Crystal record: Ti2Pd7 (C2/m)

Ti2Pd7 was derived from Ta2Ni7 (C2/m; itself a constructed crystal) by replacing Ta by Ti, then replacing Ni by Pd.

Method
VASP relaxed the cell in PBEsol, with PBE PAW potentials (Ti_sv, Pd), a 500 eV cutoff, Gaussian smearing of 0.1 eV. That geometry also served for r2SCAN (Quantum ESPRESSO). A copy was also relaxed with the machine-learned potential MACE-MPA-0.

Computing times, on virtual CPUs of a shared Intel Xeon server
Method | k-points | One run
PBEsol (VASP) | 8×8×5 | not given
r2SCAN (Quantum ESPRESSO) | 8×8×5 | 17 min on 16 CPUs
v2-sregTM (VASP) | 8×8×5 | not given
MACE-MPA-0 | n/a | under 1 s on 1 CPU
One run is the wall time to compute the 9-atom cell from scratch, at fixed geometry with those k-points, plus any analysis of its bands, orbitals and charges, which differs between methods.

A machine-learned potential finds that this structure, once disturbed, distorts and gains at least 206 meV per atom. The relaxed crystal lies within 0.1 Å of the higher symmetry Fmmm. In a test of crystals so near a higher symmetry, about one in twenty had stopped over 1 meV per atom short of its minimum. The density of states is a broadened average over interpolated bands, and can be 20% or more from the value at the Fermi level itself.

Properties
Method | Formation energy (eV/atom) | Volume per atom (Å³) | Bulk modulus (GPa) | Density of states at E_F (states/eV per atom)
PBEsol | −0.324 | 15.31 | n/a | 0.73
MACE-MPA-0 | −0.338 | 16.12 | 149 | n/a
r2SCAN | n/a | n/a | n/a | 0.65

It has no band gap in PBEsol, and the states at the Fermi level are mainly Pd d and Ti d.

Stability
At 0 K, MACE-MPA-0 finds it unstable, with imaginary vibration at the zone centre (down to 100i cm⁻¹).

Structure
The crystal is monoclinic, C2/m (No. 12), with a = 4.814 Å, b = 9.184 Å, c = 6.677 Å, β = 111.0°. Its sites are Pd 2a (0, 0, 0), 4e (1/4, 1/4, 0), 8j (0.183, 0.145, 0.366); Ti 4i (0.636, 0, 0.274).